Relaxed structures from a DFT study of these cases:
- a 2-atom Ir cluster on bare wurtzite ZnO(10-10)
- a single Ir adatom on bare wurtzite ZnO(10-10)
- a 3-atom Ir cluster on bare wurtzite ZnO(10-10)
- a 4-atom Ir cluster on bare wurtzite ZnO(10-10)
- a 5-atom Ir cluster on bare wurtzite ZnO(10-10)
- a 6-atom Ir cluster on bare wurtzite ZnO(10-10)

They can include metastable forms and reference structures, such as a clean host or a free molecule. Learned potentials proposed many of the starting structures, and made any amorphous part.

A slab (IrO64Zn64, net moment 1 μB), relaxed in r2SCAN+rVV10 with the first 64 atoms held:
129
Lattice="12.9027 0 0 0 10.3924 0 0 0 27.8" pbc="T T F"
O 1.607 1.972 2
O 4.833 1.972 2
O 8.059 1.972 2
O 11.284 1.972 2
O 1.607 7.168 2
O 4.833 7.168 2
O 8.059 7.168 2
O 11.284 7.168 2
Zn 1.607 0.163 2.344
Zn 4.833 0.163 2.344
Zn 8.059 0.163 2.344
Zn 11.284 0.163 2.344
Zn 1.607 5.359 2.344
Zn 4.833 5.359 2.344
Zn 8.059 5.359 2.344
Zn 11.284 5.359 2.344
Zn 3.22 2.578 2.815
Zn 6.446 2.578 2.815
Zn 9.671 2.578 2.815
Zn 12.897 2.578 2.815
Zn 3.22 7.774 2.815
Zn 6.446 7.774 2.815
Zn 9.671 7.774 2.815
Zn 12.897 7.774 2.815
O 3.22 4.541 2.964
O 6.446 4.541 2.964
O 9.671 4.541 2.964
O 12.897 4.541 2.964
O 3.22 9.737 2.964
O 6.446 9.737 2.964
O 9.671 9.737 2.964
O 12.897 9.737 2.964
O 3.22 1.941 4.765
O 6.446 1.941 4.765
O 9.671 1.941 4.765
O 12.897 1.941 4.765
O 3.22 7.137 4.765
O 6.446 7.137 4.765
O 9.671 7.137 4.765
O 12.897 7.137 4.765
Zn 3.22 5.179 4.878
Zn 6.446 5.179 4.878
Zn 9.671 5.179 4.878
Zn 12.897 5.179 4.878
Zn 3.22 10.376 4.878
Zn 6.446 10.376 4.878
Zn 9.671 10.376 4.878
Zn 12.897 10.376 4.878
Zn 1.607 2.556 5.675
Zn 4.833 2.556 5.675
Zn 8.059 2.556 5.675
Zn 11.284 2.556 5.675
Zn 1.607 7.752 5.675
Zn 4.833 7.752 5.675
Zn 8.059 7.752 5.675
Zn 11.284 7.752 5.675
O 1.607 4.53 5.758
O 4.833 4.53 5.758
O 8.059 4.53 5.758
O 11.284 4.53 5.758
O 1.607 9.726 5.758
O 4.833 9.726 5.758
O 8.059 9.726 5.758
O 11.284 9.726 5.758
O 8.059 7.117 7.537
O 1.607 1.925 7.557
O 4.831 1.937 7.563
O 8.059 1.947 7.566
O 11.286 1.938 7.563
Zn 1.607 5.155 7.644
Zn 4.844 5.157 7.641
Zn 8.059 5.155 7.64
Zn 11.272 5.157 7.641
O 1.607 7.127 7.564
O 4.847 7.125 7.555
O 11.27 7.125 7.555
Zn 1.607 10.338 7.644
Zn 4.82 10.351 7.638
Zn 8.059 10.362 7.631
Zn 11.297 10.351 7.638
Zn 0 2.583 8.439
Zn 3.215 2.583 8.438
Zn 3.234 7.757 8.446
Zn 6.476 7.804 8.444
Zn 9.642 7.804 8.443
Zn 12.884 7.757 8.446
Zn 6.442 2.556 8.457
Zn 9.676 2.556 8.457
O 6.443 9.762 8.53
O 9.674 9.763 8.53
O 3.227 4.54 8.556
O 6.459 4.519 8.583
O 9.658 4.519 8.584
O 12.89 4.54 8.556
O 3.219 9.718 8.551
O 12.898 9.719 8.551
O 0.003 1.921 10.344
O 3.212 1.921 10.344
O 6.439 7.171 10.297
O 9.68 7.171 10.296
O 6.447 1.888 10.378
O 9.671 1.888 10.378
Zn 6.342 5.257 10.447
Zn 9.774 5.258 10.448
O 3.226 7.122 10.366
O 12.892 7.122 10.366
Zn 3.218 5.16 10.512
Zn 12.898 5.16 10.512
Zn 3.219 10.348 10.496
Zn 6.479 10.262 10.5
Zn 9.639 10.261 10.5
Zn 12.898 10.347 10.497
Zn 8.059 2.576 11.032
Zn 1.608 2.739 10.976
Zn 4.826 2.703 10.981
Zn 11.292 2.703 10.981
Zn 1.608 7.939 10.973
Zn 4.848 7.953 10.981
Zn 11.27 7.953 10.981
O 1.607 4.547 11.327
O 4.834 4.513 11.319
O 8.056 4.479 11.315
O 11.282 4.513 11.319
O 8.059 9.611 11.306
O 1.607 9.748 11.318
O 4.829 9.767 11.327
O 11.288 9.767 11.327
Zn 8.059 7.721 11.454
Ir 8.064 5.634 12.798

A slab (IrO64Zn64, net moment 1.9 μB), relaxed in r2SCAN+rVV10 with the first 64 atoms held:
129
Lattice="12.9027 0 0 0 10.3924 0 0 0 27.8" pbc="T T F"
O 1.607 1.972 2
O 4.833 1.972 2
O 8.059 1.972 2
O 11.284 1.972 2
O 1.607 7.168 2
O 4.833 7.168 2
O 8.059 7.168 2
O 11.284 7.168 2
Zn 1.607 0.163 2.344
Zn 4.833 0.163 2.344
Zn 8.059 0.163 2.344
Zn 11.284 0.163 2.344
Zn 1.607 5.359 2.344
Zn 4.833 5.359 2.344
Zn 8.059 5.359 2.344
Zn 11.284 5.359 2.344
Zn 3.22 2.578 2.815
Zn 6.446 2.578 2.815
Zn 9.671 2.578 2.815
Zn 12.897 2.578 2.815
Zn 3.22 7.774 2.815
Zn 6.446 7.774 2.815
Zn 9.671 7.774 2.815
Zn 12.897 7.774 2.815
O 3.22 4.541 2.964
O 6.446 4.541 2.964
O 9.671 4.541 2.964
O 12.897 4.541 2.964
O 3.22 9.737 2.964
O 6.446 9.737 2.964
O 9.671 9.737 2.964
O 12.897 9.737 2.964
O 3.22 1.941 4.765
O 6.446 1.941 4.765
O 9.671 1.941 4.765
O 12.897 1.941 4.765
O 3.22 7.137 4.765
O 6.446 7.137 4.765
O 9.671 7.137 4.765
O 12.897 7.137 4.765
Zn 3.22 5.179 4.878
Zn 6.446 5.179 4.878
Zn 9.671 5.179 4.878
Zn 12.897 5.179 4.878
Zn 3.22 10.376 4.878
Zn 6.446 10.376 4.878
Zn 9.671 10.376 4.878
Zn 12.897 10.376 4.878
Zn 1.607 2.556 5.675
Zn 4.833 2.556 5.675
Zn 8.059 2.556 5.675
Zn 11.284 2.556 5.675
Zn 1.607 7.752 5.675
Zn 4.833 7.752 5.675
Zn 8.059 7.752 5.675
Zn 11.284 7.752 5.675
O 1.607 4.53 5.758
O 4.833 4.53 5.758
O 8.059 4.53 5.758
O 11.284 4.53 5.758
O 1.607 9.726 5.758
O 4.833 9.726 5.758
O 8.059 9.726 5.758
O 11.284 9.726 5.758
O 1.592 1.946 7.584
O 4.848 1.946 7.584
O 8.025 1.956 7.558
O 11.318 1.956 7.558
Zn 7.984 5.179 7.585
Zn 11.359 5.178 7.585
O 1.594 7.113 7.575
O 4.846 7.113 7.575
O 8.049 7.143 7.572
O 11.292 7.142 7.572
Zn 1.607 10.355 7.638
Zn 4.833 10.355 7.638
Zn 8.019 10.378 7.62
Zn 11.324 10.378 7.62
Zn 1.593 5.136 7.661
Zn 4.847 5.136 7.661
Zn 9.671 7.895 8.334
Zn 9.671 2.539 8.393
O 9.671 4.526 8.397
Zn 3.22 7.768 8.437
Zn 3.22 2.568 8.46
Zn 6.446 2.597 8.494
Zn 12.897 2.597 8.494
Zn 0.001 7.775 8.477
Zn 6.438 7.776 8.476
O 3.22 9.729 8.549
O 9.671 9.817 8.506
O 3.22 4.532 8.565
O 6.443 9.736 8.579
O 12.9 9.736 8.579
O 6.481 4.567 8.674
O 12.861 4.567 8.676
Zn 9.674 5.412 10.031
O 9.671 1.94 10.272
O 9.67 7.292 10.272
O 3.22 1.926 10.38
O 6.49 1.996 10.421
O 12.854 1.995 10.421
O 3.22 7.134 10.364
O 6.488 7.107 10.416
O 12.852 7.106 10.417
Zn 9.671 10.377 10.446
Zn 0.002 0.015 10.507
Zn 6.439 0.017 10.507
Zn 3.223 5.168 10.504
Zn 3.22 10.348 10.494
Zn 0.009 5.16 10.627
Zn 6.434 5.162 10.624
Zn 1.616 2.739 11.029
Zn 4.824 2.738 11.029
Zn 1.599 7.937 10.988
Zn 4.84 7.94 10.988
Zn 8.042 8.033 11.013
Zn 11.298 8.034 11.014
Zn 8.123 2.681 11.139
Zn 11.221 2.677 11.142
O 1.598 9.752 11.313
O 4.842 9.755 11.313
O 8.069 9.839 11.34
O 11.274 9.84 11.339
O 1.637 4.552 11.369
O 4.808 4.551 11.37
O 11.582 4.443 11.967
O 7.776 4.45 11.952
Ir 9.679 4.482 12.208

A slab (IrO64Zn64, net moment 1 μB), relaxed in PBEsol with the first 64 atoms held:
129
Lattice="12.9027 0 0 0 10.3924 0 0 0 27.8" pbc="T T F"
O 1.607 1.972 2
O 4.833 1.972 2
O 8.059 1.972 2
O 11.284 1.972 2
O 1.607 7.168 2
O 4.833 7.168 2
O 8.059 7.168 2
O 11.284 7.168 2
Zn 1.607 0.163 2.344
Zn 4.833 0.163 2.344
Zn 8.059 0.163 2.344
Zn 11.284 0.163 2.344
Zn 1.607 5.359 2.344
Zn 4.833 5.359 2.344
Zn 8.059 5.359 2.344
Zn 11.284 5.359 2.344
Zn 3.22 2.578 2.815
Zn 6.446 2.578 2.815
Zn 9.671 2.578 2.815
Zn 12.897 2.578 2.815
Zn 3.22 7.774 2.815
Zn 6.446 7.774 2.815
Zn 9.671 7.774 2.815
Zn 12.897 7.774 2.815
O 3.22 4.541 2.964
O 6.446 4.541 2.964
O 9.671 4.541 2.964
O 12.897 4.541 2.964
O 3.22 9.737 2.964
O 6.446 9.737 2.964
O 9.671 9.737 2.964
O 12.897 9.737 2.964
O 3.22 1.941 4.765
O 6.446 1.941 4.765
O 9.671 1.941 4.765
O 12.897 1.941 4.765
O 3.22 7.137 4.765
O 6.446 7.137 4.765
O 9.671 7.137 4.765
O 12.897 7.137 4.765
Zn 3.22 5.179 4.878
Zn 6.446 5.179 4.878
Zn 9.671 5.179 4.878
Zn 12.897 5.179 4.878
Zn 3.22 10.376 4.878
Zn 6.446 10.376 4.878
Zn 9.671 10.376 4.878
Zn 12.897 10.376 4.878
Zn 1.607 2.556 5.675
Zn 4.833 2.556 5.675
Zn 8.059 2.556 5.675
Zn 11.284 2.556 5.675
Zn 1.607 7.752 5.675
Zn 4.833 7.752 5.675
Zn 8.059 7.752 5.675
Zn 11.284 7.752 5.675
O 1.607 4.53 5.758
O 4.833 4.53 5.758
O 8.059 4.53 5.758
O 11.284 4.53 5.758
O 1.607 9.726 5.758
O 4.833 9.726 5.758
O 8.059 9.726 5.758
O 11.284 9.726 5.758
O 8.059 7.114 7.54
O 1.607 1.923 7.56
O 4.834 1.938 7.568
O 11.283 1.939 7.569
O 8.059 1.952 7.573
Zn 1.607 5.152 7.649
Zn 4.845 5.153 7.648
Zn 11.271 5.153 7.648
O 1.607 7.125 7.566
O 4.843 7.122 7.555
O 11.274 7.122 7.555
Zn 1.607 10.336 7.649
Zn 4.822 10.35 7.643
Zn 8.059 10.364 7.635
Zn 11.295 10.35 7.643
Zn 8.059 5.15 7.652
Zn 0 2.58 8.447
Zn 3.214 2.58 8.447
Zn 6.472 7.8 8.445
Zn 9.645 7.8 8.445
Zn 6.442 2.563 8.47
Zn 9.675 2.563 8.47
Zn 3.232 7.756 8.452
Zn 12.884 7.756 8.452
O 6.445 9.76 8.539
O 9.672 9.76 8.539
O 3.226 4.538 8.566
O 6.457 4.526 8.608
O 9.66 4.527 8.61
O 12.891 4.539 8.566
O 3.219 9.719 8.562
O 12.897 9.719 8.562
O 6.424 7.177 10.303
O 9.693 7.177 10.302
O 0.009 1.916 10.356
O 3.204 1.915 10.356
O 6.442 1.87 10.389
O 9.675 1.871 10.39
O 3.225 7.114 10.374
O 12.892 7.114 10.374
Zn 3.218 5.153 10.527
Zn 12.899 5.153 10.528
Zn 6.32 5.268 10.485
Zn 9.797 5.268 10.487
Zn 6.479 10.244 10.515
Zn 9.638 10.244 10.515
Zn 0.002 10.345 10.514
Zn 3.212 10.344 10.514
Zn 8.058 2.541 11.048
Zn 4.824 2.7 10.979
Zn 11.292 2.7 10.979
Zn 1.607 2.761 10.974
Zn 1.607 7.939 10.969
Zn 4.835 7.976 10.973
Zn 11.282 7.977 10.973
O 8.057 4.446 11.322
O 8.059 9.601 11.331
O 1.607 9.741 11.348
O 4.823 4.502 11.354
O 11.294 4.503 11.354
O 1.607 4.56 11.361
Zn 8.059 7.707 11.449
O 4.826 9.781 11.356
O 11.291 9.782 11.356
Ir 8.062 5.613 12.757

A slab (IrO64Zn64, net moment 1 μB), relaxed in rev-vdW-DF2 with the first 64 atoms held:
129
Lattice="12.9027 0 0 0 10.3924 0 0 0 27.8" pbc="T T F"
O 1.607 1.972 2
O 4.833 1.972 2
O 8.059 1.972 2
O 11.284 1.972 2
O 1.607 7.168 2
O 4.833 7.168 2
O 8.059 7.168 2
O 11.284 7.168 2
Zn 1.607 0.163 2.344
Zn 4.833 0.163 2.344
Zn 8.059 0.163 2.344
Zn 11.284 0.163 2.344
Zn 1.607 5.359 2.344
Zn 4.833 5.359 2.344
Zn 8.059 5.359 2.344
Zn 11.284 5.359 2.344
Zn 3.22 2.578 2.815
Zn 6.446 2.578 2.815
Zn 9.671 2.578 2.815
Zn 12.897 2.578 2.815
Zn 3.22 7.774 2.815
Zn 6.446 7.774 2.815
Zn 9.671 7.774 2.815
Zn 12.897 7.774 2.815
O 3.22 4.541 2.964
O 6.446 4.541 2.964
O 9.671 4.541 2.964
O 12.897 4.541 2.964
O 3.22 9.737 2.964
O 6.446 9.737 2.964
O 9.671 9.737 2.964
O 12.897 9.737 2.964
O 3.22 1.941 4.765
O 6.446 1.941 4.765
O 9.671 1.941 4.765
O 12.897 1.941 4.765
O 3.22 7.137 4.765
O 6.446 7.137 4.765
O 9.671 7.137 4.765
O 12.897 7.137 4.765
Zn 3.22 5.179 4.878
Zn 6.446 5.179 4.878
Zn 9.671 5.179 4.878
Zn 12.897 5.179 4.878
Zn 3.22 10.376 4.878
Zn 6.446 10.376 4.878
Zn 9.671 10.376 4.878
Zn 12.897 10.376 4.878
Zn 1.607 2.556 5.675
Zn 4.833 2.556 5.675
Zn 8.059 2.556 5.675
Zn 11.284 2.556 5.675
Zn 1.607 7.752 5.675
Zn 4.833 7.752 5.675
Zn 8.059 7.752 5.675
Zn 11.284 7.752 5.675
O 1.607 4.53 5.758
O 4.833 4.53 5.758
O 8.059 4.53 5.758
O 11.284 4.53 5.758
O 1.607 9.726 5.758
O 4.833 9.726 5.758
O 8.059 9.726 5.758
O 11.284 9.726 5.758
O 1.607 1.928 7.583
O 4.833 1.94 7.59
O 8.059 1.949 7.591
O 11.284 1.94 7.59
O 1.607 7.129 7.59
O 4.847 7.128 7.582
O 8.059 7.122 7.564
O 11.27 7.128 7.582
Zn 1.607 5.145 7.674
Zn 4.841 5.148 7.669
Zn 8.059 5.148 7.668
Zn 11.276 5.148 7.669
Zn 1.607 10.329 7.673
Zn 4.822 10.34 7.667
Zn 11.295 10.34 7.667
Zn 8.059 10.351 7.659
Zn 6.444 2.543 8.526
Zn 9.673 2.544 8.526
Zn -0.001 2.57 8.506
Zn 3.215 2.57 8.506
Zn 3.233 7.745 8.514
Zn 12.884 7.745 8.514
Zn 6.474 7.788 8.516
Zn 9.643 7.789 8.516
O 3.226 4.542 8.628
O 6.458 4.521 8.648
O 9.658 4.522 8.649
O 12.891 4.542 8.628
O 3.219 9.721 8.62
O 12.898 9.721 8.62
O 6.444 9.763 8.601
O 9.673 9.763 8.601
O 0.004 1.916 10.432
O 3.21 1.916 10.432
O 6.447 7.171 10.392
O 9.671 7.172 10.391
O 6.452 1.889 10.469
O 9.665 1.889 10.469
Zn 6.328 5.249 10.528
Zn 9.788 5.249 10.53
O 3.228 7.117 10.454
O 12.889 7.117 10.455
Zn 3.217 5.146 10.609
Zn 12.899 5.145 10.61
Zn 6.479 10.249 10.591
Zn 9.638 10.249 10.591
Zn 3.217 10.332 10.589
Zn 12.9 10.332 10.589
Zn 1.607 2.729 11.122
Zn 4.825 2.687 11.125
Zn 11.292 2.687 11.125
Zn 1.607 7.923 11.119
Zn 4.852 7.944 11.123
Zn 11.266 7.944 11.123
Zn 8.059 2.555 11.202
O 8.059 9.622 11.449
O 1.607 4.549 11.476
O 4.837 4.512 11.461
O 8.057 4.488 11.463
O 11.28 4.512 11.461
O 1.607 9.747 11.461
O 4.83 9.772 11.467
O 11.287 9.772 11.467
Zn 8.059 7.719 11.61
Ir 8.062 5.621 12.948

A slab (Ir2O64Zn64, net moment 2 μB), relaxed in r2SCAN+rVV10 with the first 64 atoms held:
130
Lattice="12.9027 0 0 0 10.3924 0 0 0 27.8" pbc="T T F"
O 1.607 1.972 2
O 4.833 1.972 2
O 8.059 1.972 2
O 11.284 1.972 2
O 1.607 7.168 2
O 4.833 7.168 2
O 8.059 7.168 2
O 11.284 7.168 2
Zn 1.607 0.163 2.344
Zn 4.833 0.163 2.344
Zn 8.059 0.163 2.344
Zn 11.284 0.163 2.344
Zn 1.607 5.359 2.344
Zn 4.833 5.359 2.344
Zn 8.059 5.359 2.344
Zn 11.284 5.359 2.344
Zn 3.22 2.578 2.815
Zn 6.446 2.578 2.815
Zn 9.671 2.578 2.815
Zn 12.897 2.578 2.815
Zn 3.22 7.774 2.815
Zn 6.446 7.774 2.815
Zn 9.671 7.774 2.815
Zn 12.897 7.774 2.815
O 3.22 4.541 2.964
O 6.446 4.541 2.964
O 9.671 4.541 2.964
O 12.897 4.541 2.964
O 3.22 9.737 2.964
O 6.446 9.737 2.964
O 9.671 9.737 2.964
O 12.897 9.737 2.964
O 3.22 1.941 4.765
O 6.446 1.941 4.765
O 9.671 1.941 4.765
O 12.897 1.941 4.765
O 3.22 7.137 4.765
O 6.446 7.137 4.765
O 9.671 7.137 4.765
O 12.897 7.137 4.765
Zn 3.22 5.179 4.878
Zn 6.446 5.179 4.878
Zn 9.671 5.179 4.878
Zn 12.897 5.179 4.878
Zn 3.22 10.376 4.878
Zn 6.446 10.376 4.878
Zn 9.671 10.376 4.878
Zn 12.897 10.376 4.878
Zn 1.607 2.556 5.675
Zn 4.833 2.556 5.675
Zn 8.059 2.556 5.675
Zn 11.284 2.556 5.675
Zn 1.607 7.752 5.675
Zn 4.833 7.752 5.675
Zn 8.059 7.752 5.675
Zn 11.284 7.752 5.675
O 1.607 4.53 5.758
O 4.833 4.53 5.758
O 8.059 4.53 5.758
O 11.284 4.53 5.758
O 1.607 9.726 5.758
O 4.833 9.726 5.758
O 8.059 9.726 5.758
O 11.284 9.726 5.758
O 4.819 7.132 7.541
O 8.073 7.132 7.541
O 1.608 1.934 7.565
O 11.283 1.934 7.565
O 4.794 1.95 7.554
O 8.097 1.95 7.554
Zn 4.79 5.177 7.599
Zn 8.101 5.177 7.599
O 1.644 7.136 7.6
O 11.247 7.137 7.601
Zn 1.605 10.336 7.647
Zn 11.286 10.336 7.647
Zn 4.778 10.367 7.625
Zn 8.114 10.367 7.625
Zn 1.619 5.164 7.663
Zn 11.272 5.164 7.663
Zn 6.446 7.906 8.337
Zn 6.446 2.495 8.409
Zn 12.897 2.574 8.448
O 6.446 4.468 8.41
Zn 3.203 2.591 8.467
Zn 9.688 2.591 8.467
Zn 12.897 7.76 8.459
O 12.897 9.724 8.549
O 6.446 9.842 8.455
O 12.897 4.537 8.568
O 3.247 4.556 8.63
O 9.644 4.556 8.631
Zn 3.278 7.755 8.57
Zn 9.614 7.755 8.57
O 3.208 9.718 8.557
O 9.684 9.718 8.557
Zn 6.447 5.388 10.05
O 6.447 7.282 10.143
O 6.445 1.877 10.306
O 3.204 1.923 10.371
O 9.687 1.923 10.371
O 12.897 1.926 10.366
O 12.897 7.131 10.389
Zn 6.445 10.25 10.43
Zn 12.897 5.169 10.527
O 3.351 7.143 10.498
O 9.542 7.143 10.499
Zn 3.227 10.302 10.509
Zn 9.665 10.303 10.509
Zn 12.897 10.331 10.502
Zn 3.281 5.2 10.573
Zn 9.61 5.2 10.573
Zn 4.848 2.586 11.005
Zn 8.043 2.585 11.005
Zn 1.598 2.747 10.988
Zn 11.295 2.747 10.989
Zn 1.66 7.897 11.003
Zn 11.233 7.898 11.003
O 1.645 4.563 11.323
O 11.246 4.563 11.324
O 1.601 9.721 11.309
O 11.29 9.722 11.309
O 4.84 9.767 11.301
O 8.051 9.769 11.301
O 4.991 4.438 11.374
O 7.9 4.437 11.374
Zn 5.012 7.872 11.469
Zn 7.881 7.873 11.469
Ir 6.446 5.33 12.51
Ir 6.447 7.345 13.511

A slab (Ir2O64Zn64, net moment 4 μB), relaxed in r2SCAN+rVV10 with the first 64 atoms held:
130
Lattice="12.9027 0 0 0 10.3924 0 0 0 27.8" pbc="T T F"
O 1.607 1.972 2
O 4.833 1.972 2
O 8.059 1.972 2
O 11.284 1.972 2
O 1.607 7.168 2
O 4.833 7.168 2
O 8.059 7.168 2
O 11.284 7.168 2
Zn 1.607 0.163 2.344
Zn 4.833 0.163 2.344
Zn 8.059 0.163 2.344
Zn 11.284 0.163 2.344
Zn 1.607 5.359 2.344
Zn 4.833 5.359 2.344
Zn 8.059 5.359 2.344
Zn 11.284 5.359 2.344
Zn 3.22 2.578 2.815
Zn 6.446 2.578 2.815
Zn 9.671 2.578 2.815
Zn 12.897 2.578 2.815
Zn 3.22 7.774 2.815
Zn 6.446 7.774 2.815
Zn 9.671 7.774 2.815
Zn 12.897 7.774 2.815
O 3.22 4.541 2.964
O 6.446 4.541 2.964
O 9.671 4.541 2.964
O 12.897 4.541 2.964
O 3.22 9.737 2.964
O 6.446 9.737 2.964
O 9.671 9.737 2.964
O 12.897 9.737 2.964
O 3.22 1.941 4.765
O 6.446 1.941 4.765
O 9.671 1.941 4.765
O 12.897 1.941 4.765
O 3.22 7.137 4.765
O 6.446 7.137 4.765
O 9.671 7.137 4.765
O 12.897 7.137 4.765
Zn 3.22 5.179 4.878
Zn 6.446 5.179 4.878
Zn 9.671 5.179 4.878
Zn 12.897 5.179 4.878
Zn 3.22 10.376 4.878
Zn 6.446 10.376 4.878
Zn 9.671 10.376 4.878
Zn 12.897 10.376 4.878
Zn 1.607 2.556 5.675
Zn 4.833 2.556 5.675
Zn 8.059 2.556 5.675
Zn 11.284 2.556 5.675
Zn 1.607 7.752 5.675
Zn 4.833 7.752 5.675
Zn 8.059 7.752 5.675
Zn 11.284 7.752 5.675
O 1.607 4.53 5.758
O 4.833 4.53 5.758
O 8.059 4.53 5.758
O 11.284 4.53 5.758
O 1.607 9.726 5.758
O 4.833 9.726 5.758
O 8.059 9.726 5.758
O 11.284 9.726 5.758
O 1.612 7.125 7.542
O 4.828 7.125 7.542
O 1.599 1.946 7.563
O 4.841 1.946 7.563
O 8.063 1.931 7.561
O 11.28 1.931 7.561
Zn 1.613 5.167 7.628
Zn 4.827 5.167 7.628
Zn 8.056 5.167 7.639
Zn 11.286 5.167 7.639
O 8.037 7.135 7.575
O 11.306 7.135 7.575
Zn 8.065 10.339 7.643
Zn 11.277 10.339 7.643
Zn 1.586 10.359 7.63
Zn 4.854 10.359 7.63
Zn 9.671 2.589 8.439
Zn 3.22 7.851 8.424
Zn 3.22 2.518 8.459
Zn 6.456 2.562 8.45
Zn 12.887 2.562 8.45
Zn 0.039 7.78 8.496
Zn 6.401 7.78 8.496
Zn 9.671 7.753 8.453
O 6.451 9.741 8.543
O 9.671 9.715 8.549
O 12.892 9.741 8.543
O 3.22 9.806 8.512
O 0.008 4.527 8.561
O 3.22 4.489 8.562
O 6.432 4.527 8.561
O 9.671 4.548 8.565
O 3.22 7.199 10.225
O 9.671 1.926 10.344
Zn 3.22 5.29 10.346
O 3.22 1.902 10.4
O 6.443 1.905 10.367
O 12.899 1.905 10.367
Zn 6.526 5.22 10.437
Zn 12.816 5.22 10.437
O 0.022 7.149 10.381
O 6.418 7.149 10.381
O 9.671 7.126 10.381
Zn 9.671 5.164 10.53
Zn 3.22 10.231 10.494
Zn 0.029 10.286 10.507
Zn 6.411 10.286 10.507
Zn 9.671 10.346 10.49
Zn 1.6 2.646 11.013
Zn 4.84 2.646 11.013
Zn 8.061 2.712 10.985
Zn 11.282 2.712 10.985
Zn 8.038 7.949 10.985
Zn 11.304 7.949 10.986
O 1.57 4.518 11.338
O 4.87 4.518 11.338
O 8.05 4.525 11.334
O 11.292 4.525 11.334
O 1.613 9.661 11.307
O 4.827 9.661 11.308
O 8.06 9.766 11.314
O 11.283 9.766 11.315
Zn 1.687 7.776 11.416
Zn 4.753 7.776 11.416
Ir 2.059 5.754 12.898
Ir 4.38 5.754 12.897

A slab (Ir2O64Zn64, net moment 2 μB), relaxed in r2SCAN+rVV10 with the first 64 atoms held:
130
Lattice="12.9027 0 0 0 10.3924 0 0 0 27.8" pbc="T T F"
O 1.607 1.972 2
O 4.833 1.972 2
O 8.059 1.972 2
O 11.284 1.972 2
O 1.607 7.168 2
O 4.833 7.168 2
O 8.059 7.168 2
O 11.284 7.168 2
Zn 1.607 0.163 2.344
Zn 4.833 0.163 2.344
Zn 8.059 0.163 2.344
Zn 11.284 0.163 2.344
Zn 1.607 5.359 2.344
Zn 4.833 5.359 2.344
Zn 8.059 5.359 2.344
Zn 11.284 5.359 2.344
Zn 3.22 2.578 2.815
Zn 6.446 2.578 2.815
Zn 9.671 2.578 2.815
Zn 12.897 2.578 2.815
Zn 3.22 7.774 2.815
Zn 6.446 7.774 2.815
Zn 9.671 7.774 2.815
Zn 12.897 7.774 2.815
O 3.22 4.541 2.964
O 6.446 4.541 2.964
O 9.671 4.541 2.964
O 12.897 4.541 2.964
O 3.22 9.737 2.964
O 6.446 9.737 2.964
O 9.671 9.737 2.964
O 12.897 9.737 2.964
O 3.22 1.941 4.765
O 6.446 1.941 4.765
O 9.671 1.941 4.765
O 12.897 1.941 4.765
O 3.22 7.137 4.765
O 6.446 7.137 4.765
O 9.671 7.137 4.765
O 12.897 7.137 4.765
Zn 3.22 5.179 4.878
Zn 6.446 5.179 4.878
Zn 9.671 5.179 4.878
Zn 12.897 5.179 4.878
Zn 3.22 10.376 4.878
Zn 6.446 10.376 4.878
Zn 9.671 10.376 4.878
Zn 12.897 10.376 4.878
Zn 1.607 2.556 5.675
Zn 4.833 2.556 5.675
Zn 8.059 2.556 5.675
Zn 11.284 2.556 5.675
Zn 1.607 7.752 5.675
Zn 4.833 7.752 5.675
Zn 8.059 7.752 5.675
Zn 11.284 7.752 5.675
O 1.607 4.53 5.758
O 4.833 4.53 5.758
O 8.059 4.53 5.758
O 11.284 4.53 5.758
O 1.607 9.726 5.758
O 4.833 9.726 5.758
O 8.059 9.726 5.758
O 11.284 9.726 5.758
O 4.804 7.131 7.54
O 8.088 7.131 7.54
O 1.612 1.921 7.566
O 4.815 1.94 7.558
O 8.076 1.94 7.558
O 11.279 1.921 7.566
Zn 1.612 5.166 7.642
Zn 4.817 5.167 7.636
Zn 8.075 5.167 7.636
Zn 11.28 5.166 7.642
O 1.628 7.146 7.588
O 11.264 7.146 7.588
Zn 4.779 10.364 7.605
Zn 8.112 10.364 7.605
Zn 1.616 10.334 7.662
Zn 11.275 10.334 7.662
Zn 6.446 2.618 8.379
Zn 12.897 2.574 8.442
Zn 6.446 7.76 8.397
O 6.446 9.726 8.386
Zn 3.213 2.58 8.467
Zn 9.679 2.58 8.467
O 12.897 4.537 8.541
O 6.446 4.55 8.504
Zn 3.252 7.774 8.513
Zn 9.64 7.774 8.513
Zn 12.897 7.771 8.454
O 3.216 4.541 8.568
O 9.675 4.541 8.568
O 3.235 9.74 8.613
O 9.656 9.74 8.614
O 12.897 9.732 8.573
Zn 6.444 0.076 10.159
O 6.446 7.095 10.206
O 6.445 2.009 10.295
O 3.241 1.902 10.382
O 9.65 1.902 10.383
O 12.897 1.929 10.362
Zn 6.445 5.168 10.45
O 12.897 7.14 10.383
O 3.285 7.182 10.445
O 9.608 7.181 10.444
Zn 3.226 5.199 10.513
Zn 9.666 5.199 10.512
Zn 12.897 5.163 10.491
Zn 12.897 10.354 10.527
Zn 3.286 10.325 10.569
Zn 9.605 10.325 10.569
Zn 1.62 2.739 10.97
Zn 11.271 2.738 10.971
Zn 4.831 2.777 10.982
Zn 8.06 2.777 10.982
Zn 1.619 7.937 11.008
Zn 11.273 7.937 11.008
O 1.612 4.554 11.294
O 4.842 4.584 11.316
O 8.05 4.585 11.315
O 11.28 4.554 11.294
Zn 4.936 7.763 11.267
Zn 7.957 7.759 11.266
O 1.635 9.758 11.33
O 5.029 9.804 11.312
O 7.861 9.804 11.311
O 11.256 9.759 11.331
Ir 6.451 9.049 12.761
Ir 6.471 8.042 14.758
